Relaxed crystal structures

Ag2MgSiSe3S (Cm), relaxed in r2SCAN:
{"group": "Cm", "cell": {"a": 7.987, "b": 8.087, "c": 7.184, "beta": 123.5}, "sites": [["Ag", "4b", 0, 0.2324, 0], ["Mg", "2a", 0.4899, 0, 0.4822], ["Si", "2a", 1.0002, 0, 0.4858], ["Se", "2a", 0.6568, 0, 0.2549], ["Se", "4b", 0.1078, 0.2275, 0.7118], ["S", "2a", 0.117, 0, 0.2793]]}
